Relaxed structures from a DFT study of As substituting for Si at the Σ5 (001) twist grain boundary in diamond-cubic Si

They can include metastable forms and reference structures, such as a clean host or a free molecule. Learned potentials proposed many of the starting structures, and made any amorphous part.

A periodic cell (AsSi251), relaxed in r2SCAN:
252
Lattice="8.6081 8.6081 0 -8.6081 8.6081 0 1.5371 -4.3035 33.903" pbc="T T T"
Si 1.141 3.512 0.177
Si 1.143 12.118 0.179
Si -6.319 10.158 0.418
Si 2.292 10.156 0.42
Si -2.646 10.706 0.688
Si 5.96 10.704 0.69
Si -1.779 5.953 0.917
Si -1.78 14.561 0.911
Si -3.614 7.388 1.311
Si 4.995 7.388 1.309
Si -7.919 8.691 1.305
Si 0.689 8.691 1.307
Si -5.448 5.953 1.703
Si 3.161 5.952 1.697
Si -4.581 10.705 1.919
Si 4.028 10.701 1.926
Si -0.91 1.553 2.191
Si -0.909 10.163 2.191
Si 0.241 3.515 2.428
Si 0.247 12.121 2.432
Si -6.94 7.29 2.929
Si 1.67 7.285 2.928
Si -1.311 13.795 3.046
Si 3.612 4.062 3.055
Si -1.318 5.184 3.055
Si -3.726 8.906 3.142
Si 4.886 8.899 3.146
Si 3.611 12.668 3.06
Si 1.779 3.248 4.249
Si -1.873 9.739 4.285
Si 6.736 9.746 4.285
Si 1.78 11.853 4.256
Si -3.237 4.718 4.367
Si 5.378 4.716 4.355
Si 0.059 6.454 4.388
Si 0.06 15.059 4.387
Si -5.376 8.112 4.468
Si 3.226 8.109 4.469
Si -6.14 9.994 5.636
Si 2.484 9.99 5.645
Si -2.548 2.937 5.694
Si -4.284 6.415 5.698
Si 4.348 6.415 5.689
Si -0.859 8.171 5.688
Si 7.751 8.174 5.681
Si -2.527 11.557 5.688
Si 0.883 4.756 5.777
Si 0.899 13.378 5.779
Si -2.594 7.33 7.038
Si 6.023 7.337 7.043
Si -4.308 10.71 6.98
Si 4.272 10.761 7.023
Si 0.831 0.478 7.061
Si -0.86 3.842 7.075
Si -5.97 5.575 7.101
Si 2.619 5.62 7.063
Si 0.834 9.089 7.059
Si -0.837 12.441 7.075
As 3.448 3.849 8.444
Si -1.741 5.598 8.388
Si 6.886 5.599 8.369
Si -6.849 7.341 8.389
Si 1.757 7.351 8.41
Si -3.458 9.031 8.418
Si 5.147 9.044 8.401
Si 3.447 12.459 8.441
Si -0.033 2.146 8.473
Si -0.01 10.755 8.492
Si 0.007 6.463 9.712
Si 0.014 15.067 9.715
Si -1.763 1.266 9.813
Si -3.455 4.759 9.761
Si 5.212 4.784 9.795
Si -5.151 8.172 9.798
Si 3.462 8.186 9.8
Si -1.756 9.871 9.81
Si 1.736 11.624 9.816
Si 1.671 2.995 9.855
Si -2.64 3.035 11.099
Si 0.839 4.79 11.136
Si -0.835 8.126 11.144
Si 7.773 8.126 11.137
Si -2.64 11.624 11.106
Si 0.846 13.379 11.124
Si 2.598 1.272 11.163
Si -4.278 6.456 11.18
Si 4.322 6.47 11.185
Si 2.587 9.893 11.161
Si -0.899 3.835 12.421
Si -0.898 12.453 12.417
Si 0.854 0.44 12.514
Si 4.277 2.193 12.513
Si -6.069 5.67 12.505
Si 2.54 5.673 12.514
Si 0.858 9.046 12.516
Si 4.278 10.804 12.505
Si -2.487 7.225 12.559
Si 6.127 7.226 12.559
Si -3.229 9.104 13.736
Si 5.374 9.107 13.733
Si -0.059 2.157 13.816
Si 3.23 3.893 13.839
Si -0.063 10.766 13.812
Si 3.232 12.501 13.834
Si -1.783 5.363 13.945
Si 6.824 5.361 13.946
Si -6.736 7.475 13.913
Si 1.869 7.477 13.919
Si -3.615 4.548 15.14
Si 4.994 4.547 15.143
Si -4.886 8.314 15.058
Si 3.723 8.313 15.058
Si 1.314 12.032 15.146
Si 1.313 3.425 15.152
Si -1.672 1.321 15.271
Si -1.671 9.931 15.273
Si -0.249 5.096 15.768
Si -0.246 13.704 15.766
Si 0.906 -1.55 16.006
Si 0.906 7.055 16.011
Si -4.03 6.512 16.278
Si 4.577 6.513 16.279
Si -3.164 2.657 16.499
Si 5.445 2.656 16.5
Si -0.692 -0.081 16.893
Si 3.611 1.221 16.891
Si -0.692 8.526 16.894
Si 3.611 9.829 16.89
Si 1.778 2.657 17.287
Si 1.776 11.264 17.284
Si -5.965 6.512 17.509
Si 2.645 6.511 17.512
Si -2.294 7.06 17.781
Si 6.315 7.061 17.781
Si -1.145 5.097 18.021
Si 7.464 5.098 18.019
Si 0.288 1.322 18.515
Si 0.288 9.929 18.515
Si -2.703 3.424 18.638
Si 5.906 3.425 18.639
Si 2.226 4.546 18.649
Si 2.225 13.153 18.645
Si -5.108 8.315 18.725
Si 3.501 8.316 18.725
Si 0.392 5.359 19.842
Si 0.393 13.967 19.841
Si -3.26 7.477 19.873
Si 5.349 7.477 19.873
Si -1.323 2.159 19.97
Si -4.622 3.89 19.954
Si 3.987 3.89 19.956
Si -1.323 10.767 19.97
Si 1.851 0.501 20.051
Si 1.851 9.109 20.052
Si 1.098 -1.379 21.22
Si 1.098 7.229 21.22
Si 2.947 2.191 21.294
Si -3.929 5.669 21.279
Si 4.679 5.67 21.28
Si -2.252 9.056 21.27
Si 6.357 9.056 21.27
Si 2.946 10.8 21.294
Si -0.482 3.833 21.371
Si -0.481 12.441 21.37
Si -0.554 -0.472 22.629
Si -5.723 6.456 22.606
Si 2.885 6.457 22.606
Si -0.555 8.136 22.629
Si 4.638 1.287 22.652
Si 1.259 3.031 22.705
Si -2.233 4.76 22.651
Si 6.375 4.76 22.652
Si 4.637 9.895 22.652
Si 1.259 11.64 22.706
Si 0.354 1.265 23.984
Si -3.114 3.026 24.001
Si 5.495 3.026 24.001
Si -6.523 4.759 24.043
Si 2.085 4.759 24.042
Si -1.393 6.458 24.03
Si 7.215 6.458 24.031
Si -4.859 8.172 23.991
Si 3.749 8.173 23.991
Si 0.353 9.873 23.984
Si -1.375 2.15 25.343
Si -1.375 10.758 25.343
Si 2.051 0.43 25.383
Si -4.811 3.877 25.402
Si 3.797 3.877 25.402
Si 0.34 5.605 25.371
Si 8.948 5.605 25.371
Si -3.133 7.311 25.354
Si 5.475 7.312 25.354
Si 2.051 9.038 25.383
Si 1.194 -1.299 26.731
Si -2.264 0.429 26.7
Si -0.517 3.877 26.719
Si 8.091 3.876 26.72
Si -3.941 5.603 26.748
Si 4.667 5.603 26.748
Si 1.194 7.309 26.731
Si -2.264 9.037 26.701
Si 2.909 2.156 26.759
Si 2.909 10.764 26.759
Si -0.552 -0.453 28.06
Si 4.647 1.28 28.102
Si 1.18 3.042 28.119
Si -2.216 4.742 28.111
Si 6.392 4.742 28.111
Si -5.681 6.456 28.072
Si 2.927 6.457 28.072
Si -0.551 8.155 28.06
Si 4.647 9.888 28.101
Si 1.18 11.65 28.119
Si 0.274 1.275 29.397
Si 0.275 9.883 29.397
Si 3.766 -0.454 29.451
Si -3.103 3.019 29.45
Si 5.504 3.019 29.45
Si -6.52 4.778 29.474
Si 2.088 4.778 29.474
Si -1.351 6.457 29.497
Si 7.256 6.458 29.497
Si 3.767 8.154 29.451
Si 2.014 0.473 30.732
Si 2.015 9.081 30.732
Si -1.413 2.114 30.809
Si 7.196 2.115 30.807
Si -4.823 3.858 30.832
Si 3.785 3.858 30.833
Si -3.145 7.244 30.823
Si 5.463 7.245 30.824
Si 0.435 -2.923 30.881
Si 0.436 5.684 30.882
Si 8.29 3.805 32.05
Si -2.453 0.417 32.15
Si 2.857 2.148 32.133
Si -0.318 3.805 32.052
Si -2.452 9.024 32.146
Si 2.857 10.756 32.133
Si -3.815 5.437 32.229
Si 4.794 5.436 32.23
Si 1.14 -1.053 32.26
Si 1.143 7.554 32.26
Si -1.967 4.598 33.378
Si 6.642 4.598 33.377
Si -0.693 -0.24 33.458
Si 4.237 0.881 33.462
Si -0.691 8.368 33.454
Si 4.236 9.491 33.466
Si 1.246 2.984 33.589
Si 1.246 11.594 33.586

A periodic cell (AsSi251, net moment 0.3 μB), relaxed in r2SCAN:
252
Lattice="8.6081 8.6081 0 -8.6081 8.6081 0 1.5371 -4.3035 33.903" pbc="T T T"
Si 1.139 3.511 0.182
Si 1.142 12.12 0.18
Si -6.318 10.158 0.421
Si 2.291 10.157 0.421
Si -2.648 10.707 0.69
Si 5.961 10.707 0.694
Si -1.781 5.953 0.915
Si -1.781 14.561 0.913
Si -3.613 7.39 1.312
Si 4.994 7.388 1.31
Si -7.919 8.691 1.307
Si 0.689 8.692 1.309
Si -5.445 5.951 1.701
Si 3.159 5.954 1.702
Si -4.581 10.706 1.924
Si 4.026 10.705 1.926
Si -0.91 1.551 2.197
Si -0.91 10.164 2.193
Si 0.241 3.513 2.435
Si 0.245 12.122 2.433
Si -6.935 7.288 2.927
Si 1.667 7.287 2.931
Si -1.317 13.792 3.049
Si 3.607 4.062 3.061
Si -1.318 5.186 3.052
Si -3.726 8.906 3.145
Si 4.883 8.902 3.145
Si 3.61 12.671 3.064
Si 1.776 3.25 4.258
Si -1.869 9.743 4.287
Si 6.73 9.743 4.292
Si 1.776 11.851 4.258
Si -3.233 4.715 4.367
Si 5.374 4.718 4.361
Si 0.055 6.453 4.388
Si 0.058 15.06 4.38
Si -5.379 8.111 4.468
Si 3.228 8.115 4.469
Si -6.128 9.991 5.639
Si 2.483 9.993 5.647
Si -2.54 2.94 5.699
Si -4.275 6.417 5.693
Si 4.316 6.404 5.69
Si -0.861 8.172 5.688
Si 7.763 8.172 5.685
Si -2.558 11.545 5.691
Si 0.889 4.77 5.783
Si 0.907 13.391 5.778
Si -2.589 7.326 7.043
Si 5.99 7.375 7.011
Si -4.339 10.753 7.022
Si 4.278 10.759 7.02
Si -0.816 12.395 7.038
Si 0.835 0.491 7.065
Si -0.85 3.839 7.079
Si -5.959 5.574 7.1
Si 2.629 5.582 7.101
Si 0.829 9.095 7.058
Si 3.432 3.846 8.423
Si -1.737 5.595 8.386
As 6.873 5.593 8.391
Si -6.833 7.35 8.374
Si 1.756 7.348 8.393
Si -3.463 9.036 8.4
Si 5.14 9.049 8.42
Si 3.454 12.457 8.441
Si -0.017 2.154 8.491
Si -0.013 10.749 8.505
Si 0.011 6.459 9.71
Si 0.072 15.096 9.748
Si -1.764 1.274 9.812
Si 1.732 3.016 9.819
Si 5.098 4.732 9.799
Si -3.448 4.759 9.761
Si -5.147 8.177 9.803
Si 3.454 8.181 9.8
Si -1.764 9.865 9.808
Si 1.739 11.62 9.814
Si -2.641 3.036 11.101
Si 0.846 4.775 11.121
Si -0.834 8.122 11.138
Si 7.762 8.137 11.144
Si -2.629 11.628 11.104
Si 0.85 13.364 11.13
Si 2.588 1.281 11.153
Si -4.275 6.456 11.176
Si 4.329 6.473 11.185
Si 2.588 9.89 11.161
Si -0.895 3.841 12.416
Si -0.895 12.446 12.424
Si 0.86 0.437 12.513
Si 4.274 2.196 12.503
Si -6.068 5.676 12.503
Si 2.539 5.668 12.504
Si 0.854 9.046 12.513
Si 4.279 10.802 12.505
Si -2.485 7.226 12.557
Si 6.125 7.224 12.566
Si -3.23 9.107 13.731
Si 5.377 9.108 13.734
Si -0.062 2.158 13.81
Si 3.232 3.893 13.834
Si -0.058 10.762 13.815
Si 3.23 12.501 13.831
Si -1.781 5.361 13.941
Si 6.827 5.36 13.947
Si -6.74 7.473 13.914
Si 1.871 7.475 13.912
Si 1.314 3.422 15.147
Si -3.614 4.549 15.135
Si 4.994 4.546 15.141
Si -4.887 8.316 15.053
Si 3.722 8.313 15.056
Si 1.315 12.032 15.148
Si -1.671 1.323 15.271
Si -1.672 9.93 15.271
Si -0.247 5.095 15.765
Si -0.245 13.702 15.769
Si 0.906 -1.552 16.007
Si 0.908 7.054 16.005
Si -4.03 6.515 16.273
Si 4.578 6.512 16.276
Si -3.165 2.659 16.496
Si 5.444 2.656 16.5
Si -0.692 -0.081 16.892
Si 3.61 1.221 16.889
Si -0.69 8.525 16.891
Si 3.612 9.829 16.889
Si 1.777 2.657 17.284
Si 1.778 11.264 17.285
Si -5.963 6.511 17.508
Si 2.644 6.511 17.509
Si -2.294 7.06 17.777
Si 6.315 7.06 17.78
Si -1.145 5.098 18.018
Si 7.463 5.097 18.02
Si 0.288 1.321 18.514
Si 0.288 9.929 18.513
Si -2.702 3.425 18.636
Si 5.905 3.424 18.638
Si 2.225 4.545 18.646
Si 2.226 13.154 18.646
Si -5.108 8.315 18.723
Si 3.501 8.315 18.723
Si 0.392 5.36 19.84
Si 0.393 13.967 19.841
Si -3.259 7.477 19.871
Si 5.349 7.477 19.872
Si -1.323 2.158 19.968
Si -4.621 3.89 19.954
Si 3.986 3.89 19.954
Si 1.852 9.108 20.05
Si -1.323 10.766 19.969
Si 1.852 0.5 20.05
Si 1.099 -1.379 21.22
Si 1.098 7.229 21.219
Si 2.946 2.191 21.294
Si -3.929 5.669 21.278
Si 4.679 5.669 21.279
Si -2.251 9.055 21.269
Si 6.357 9.056 21.269
Si 2.947 10.799 21.293
Si -0.482 3.833 21.369
Si -0.481 12.441 21.37
Si -0.554 -0.472 22.628
Si -5.723 6.456 22.605
Si 2.885 6.456 22.605
Si -0.554 8.136 22.628
Si 4.638 1.286 22.651
Si 1.259 3.031 22.704
Si -2.233 4.76 22.651
Si 6.376 4.76 22.651
Si 4.638 9.895 22.651
Si 1.26 11.639 22.705
Si 0.354 1.265 23.983
Si -3.113 3.026 24.001
Si 5.495 3.026 24
Si -6.523 4.759 24.042
Si 2.085 4.759 24.042
Si -1.393 6.458 24.03
Si 7.215 6.458 24.03
Si -4.858 8.172 23.991
Si 3.75 8.172 23.991
Si 0.354 9.872 23.983
Si -1.375 2.15 25.343
Si -1.375 10.758 25.343
Si 2.051 0.43 25.382
Si -4.811 3.877 25.402
Si 3.797 3.877 25.402
Si 0.34 5.605 25.371
Si 8.948 5.605 25.371
Si -3.133 7.311 25.354
Si 5.475 7.311 25.354
Si 2.051 9.038 25.383
Si 1.194 -1.299 26.731
Si -2.264 0.429 26.701
Si -0.517 3.876 26.72
Si 8.091 3.876 26.72
Si -3.941 5.603 26.749
Si 4.667 5.603 26.748
Si 1.194 7.309 26.732
Si -2.264 9.037 26.701
Si 2.909 2.156 26.759
Si 2.909 10.764 26.76
Si -0.551 -0.453 28.061
Si 4.647 1.28 28.102
Si 1.18 3.041 28.119
Si -2.216 4.742 28.112
Si 6.392 4.742 28.111
Si -5.681 6.456 28.072
Si 2.927 6.456 28.072
Si -0.551 8.155 28.061
Si 4.647 9.888 28.102
Si 1.18 11.65 28.119
Si 0.274 1.275 29.398
Si 0.274 9.883 29.398
Si 3.766 -0.454 29.452
Si -3.104 3.019 29.452
Si 5.504 3.019 29.451
Si -6.52 4.778 29.475
Si 2.089 4.778 29.474
Si -1.351 6.458 29.497
Si 7.257 6.458 29.497
Si 3.767 8.154 29.451
Si 2.015 0.473 30.734
Si 2.015 9.081 30.733
Si -1.412 2.115 30.809
Si 7.195 2.115 30.809
Si -4.823 3.859 30.834
Si 3.786 3.859 30.834
Si -3.146 7.245 30.824
Si 5.463 7.245 30.824
Si 0.435 -2.923 30.883
Si 0.436 5.685 30.883
Si -2.452 0.416 32.149
Si 2.857 2.148 32.135
Si -0.318 3.806 32.053
Si 8.29 3.806 32.053
Si -2.453 9.024 32.149
Si 2.858 10.756 32.134
Si -3.815 5.437 32.231
Si 4.793 5.437 32.231
Si 1.141 -1.054 32.262
Si 1.142 7.554 32.261
Si -1.966 4.599 33.379
Si 6.642 4.6 33.38
Si -0.692 -0.239 33.458
Si 4.235 0.881 33.467
Si -0.691 8.369 33.455
Si 4.237 9.49 33.465
Si 1.246 2.986 33.59
Si 1.247 11.593 33.588

A periodic cell (AsSi251, net moment 0.3 μB), relaxed in r2SCAN:
252
Lattice="8.6081 8.6081 0 -8.6081 8.6081 0 1.5371 -4.3035 33.903" pbc="T T T"
Si 1.14 3.514 0.183
Si 1.14 12.122 0.181
Si -6.32 10.159 0.422
Si 2.289 10.16 0.421
Si -2.65 10.709 0.692
Si 5.96 10.709 0.693
Si -1.783 5.956 0.914
Si -1.781 14.562 0.916
Si -3.616 7.391 1.311
Si 4.993 7.39 1.311
Si -7.921 8.693 1.309
Si 0.686 8.694 1.306
Si -5.449 5.953 1.702
Si 3.16 5.954 1.701
Si -4.583 10.707 1.926
Si 4.026 10.706 1.926
Si -0.91 1.556 2.196
Si -0.912 10.165 2.194
Si 0.242 3.517 2.437
Si 0.242 12.124 2.434
Si -6.941 7.288 2.93
Si 1.667 7.29 2.926
Si 3.608 4.065 3.062
Si -1.322 5.187 3.051
Si -3.728 8.905 3.145
Si 4.884 8.905 3.145
Si 3.61 12.671 3.062
Si -1.318 13.796 3.054
Si 1.78 3.251 4.263
Si 6.735 9.743 4.288
Si -1.877 9.751 4.286
Si 1.774 11.863 4.259
Si -3.236 4.719 4.369
Si 5.372 4.714 4.367
Si 0.056 6.455 4.381
Si 0.058 15.061 4.389
Si -5.383 8.114 4.468
Si 3.224 8.113 4.465
Si -6.132 9.992 5.646
Si 2.493 9.999 5.637
Si -2.544 2.939 5.693
Si -4.285 6.417 5.694
Si 4.334 6.426 5.691
Si -0.876 8.165 5.678
Si 7.751 8.173 5.687
Si -2.546 11.548 5.7
Si 0.874 4.771 5.782
Si 0.894 13.382 5.787
Si -2.6 7.332 7.043
Si 6.023 7.325 7.043
Si 0.794 9.152 7.023
Si -4.339 10.761 7.02
Si 4.276 10.766 7.023
Si 0.832 0.482 7.065
Si -0.854 3.83 7.08
Si 2.66 5.524 7.067
Si -5.971 5.58 7.101
Si -0.848 12.444 7.072
Si -1.751 5.589 8.37
Si 6.875 5.593 8.386
Si -6.847 7.344 8.391
As 1.758 7.345 8.393
Si -3.468 9.042 8.403
Si 5.158 9.044 8.386
Si 3.448 12.464 8.438
Si -0.018 2.146 8.491
Si 3.453 3.84 8.458
Si -0.024 10.771 8.507
Si -0.042 6.432 9.749
Si 0.017 15.067 9.709
Si -1.765 1.264 9.815
Si 1.732 3.006 9.817
Si -3.453 4.759 9.765
Si 5.162 4.757 9.762
Si -5.151 8.177 9.799
Si 3.521 8.204 9.835
Si -1.77 9.878 9.81
Si 1.734 11.63 9.815
Si -2.641 3.032 11.096
Si 0.857 4.761 11.13
Si -0.838 8.142 11.143
Si 7.773 8.122 11.134
Si -2.642 11.641 11.104
Si 0.846 13.383 11.124
Si 2.588 1.277 11.159
Si 4.336 6.443 11.185
Si -4.277 6.46 11.176
Si 2.578 9.898 11.159
Si -0.899 3.839 12.415
Si -0.893 12.445 12.416
Si 0.855 0.434 12.513
Si 4.275 2.193 12.506
Si -6.067 5.672 12.503
Si 2.541 5.67 12.511
Si 0.857 9.046 12.52
Si 4.281 10.798 12.502
Si -2.483 7.221 12.556
Si 6.127 7.227 12.559
Si -3.228 9.105 13.731
Si 5.378 9.104 13.731
Si -0.059 2.155 13.81
Si 3.233 3.89 13.835
Si -0.06 10.767 13.815
Si 3.23 12.5 13.83
Si -1.778 5.36 13.941
Si 6.829 5.358 13.942
Si -6.737 7.473 13.912
Si 1.871 7.474 13.917
Si 1.314 3.421 15.147
Si -3.612 4.544 15.134
Si 4.997 4.546 15.138
Si -4.884 8.311 15.053
Si 3.725 8.313 15.057
Si 1.317 12.031 15.149
Si -1.67 1.321 15.269
Si -1.67 9.928 15.271
Si -0.245 5.093 15.767
Si -0.245 13.701 15.766
Si 0.909 -1.555 16.006
Si 0.908 7.054 16.009
Si -4.029 6.509 16.273
Si 4.58 6.511 16.276
Si -3.161 2.656 16.497
Si 5.446 2.656 16.498
Si -0.689 -0.084 16.89
Si 3.614 1.218 16.887
Si -0.69 8.525 16.892
Si 3.613 9.828 16.89
Si 1.78 2.654 17.284
Si 1.78 11.263 17.286
Si -5.961 6.508 17.507
Si 2.647 6.509 17.509
Si -2.293 7.058 17.777
Si 6.317 7.059 17.779
Si -1.143 5.096 18.018
Si 7.465 5.096 18.019
Si 0.29 1.319 18.512
Si 0.289 9.928 18.514
Si -2.701 3.423 18.636
Si 5.907 3.424 18.637
Si 2.227 4.543 18.645
Si 2.227 13.152 18.647
Si -5.106 8.312 18.722
Si 3.503 8.313 18.724
Si 0.394 5.358 19.84
Si 0.394 13.966 19.841
Si -3.258 7.475 19.871
Si 5.351 7.475 19.872
Si 1.853 0.498 20.049
Si -1.321 2.157 19.968
Si -4.62 3.889 19.954
Si 3.988 3.888 19.954
Si 1.853 9.107 20.05
Si -1.322 10.765 19.968
Si 1.1 -1.38 21.219
Si 1.099 7.228 21.22
Si 2.947 2.19 21.293
Si -3.928 5.668 21.279
Si 4.68 5.668 21.279
Si -2.25 9.054 21.268
Si 6.358 9.055 21.269
Si 2.948 10.798 21.293
Si -0.48 3.832 21.369
Si -0.48 12.44 21.369
Si -0.553 -0.472 22.628
Si -5.722 6.456 22.605
Si 2.886 6.456 22.605
Si -0.553 8.136 22.628
Si 4.638 1.286 22.651
Si 1.261 3.03 22.704
Si -2.232 4.76 22.651
Si 6.376 4.759 22.651
Si 4.639 9.894 22.651
Si 1.261 11.639 22.704
Si 0.354 1.264 23.983
Si -3.113 3.026 24.001
Si 5.495 3.026 24
Si -6.522 4.759 24.042
Si 2.086 4.759 24.042
Si -1.392 6.457 24.03
Si 7.216 6.457 24.03
Si -4.858 8.172 23.991
Si 3.75 8.172 23.991
Si 0.354 9.872 23.983
Si -1.374 2.15 25.343
Si -1.374 10.758 25.343
Si 2.052 0.429 25.383
Si -4.81 3.877 25.402
Si 3.798 3.877 25.402
Si 0.341 5.605 25.371
Si 8.949 5.605 25.371
Si -3.132 7.311 25.354
Si 5.476 7.311 25.354
Si 2.052 9.038 25.383
Si 1.194 -1.299 26.732
Si -2.263 0.429 26.701
Si -0.517 3.877 26.72
Si 8.091 3.877 26.72
Si -3.941 5.603 26.748
Si 4.667 5.603 26.748
Si 1.194 7.309 26.732
Si -2.263 9.037 26.701
Si 2.909 2.156 26.76
Si 2.909 10.764 26.76
Si -0.551 -0.453 28.061
Si 4.647 1.28 28.102
Si 1.181 3.042 28.119
Si -2.216 4.742 28.112
Si 6.393 4.742 28.112
Si -5.681 6.457 28.072
Si 2.927 6.457 28.072
Si -0.551 8.155 28.061
Si 4.647 9.888 28.102
Si 1.18 11.65 28.12
Si 0.274 1.276 29.398
Si 0.274 9.883 29.398
Si 3.766 -0.453 29.452
Si -3.104 3.02 29.452
Si 5.504 3.02 29.451
Si -6.52 4.779 29.475
Si 2.088 4.779 29.475
Si -1.352 6.459 29.497
Si 7.257 6.459 29.498
Si 3.766 8.155 29.452
Si 2.015 0.474 30.734
Si 2.015 9.082 30.734
Si -1.413 2.116 30.809
Si 7.195 2.116 30.81
Si -4.823 3.86 30.834
Si 3.785 3.86 30.834
Si -3.146 7.246 30.824
Si 5.462 7.246 30.824
Si 0.435 -2.922 30.884
Si 0.435 5.686 30.883
Si -2.453 0.418 32.149
Si 2.856 2.149 32.134
Si -0.319 3.808 32.052
Si 8.29 3.807 32.053
Si -2.453 9.026 32.149
Si 2.856 10.757 32.135
Si -3.816 5.439 32.232
Si 4.793 5.439 32.232
Si 1.141 -1.052 32.263
Si 1.141 7.555 32.262
Si -1.968 4.601 33.38
Si 6.641 4.602 33.38
Si -0.693 -0.237 33.457
Si 4.235 0.883 33.466
Si -0.692 8.37 33.457
Si 4.236 9.491 33.466
Si 1.245 2.987 33.588
Si 1.245 11.594 33.59
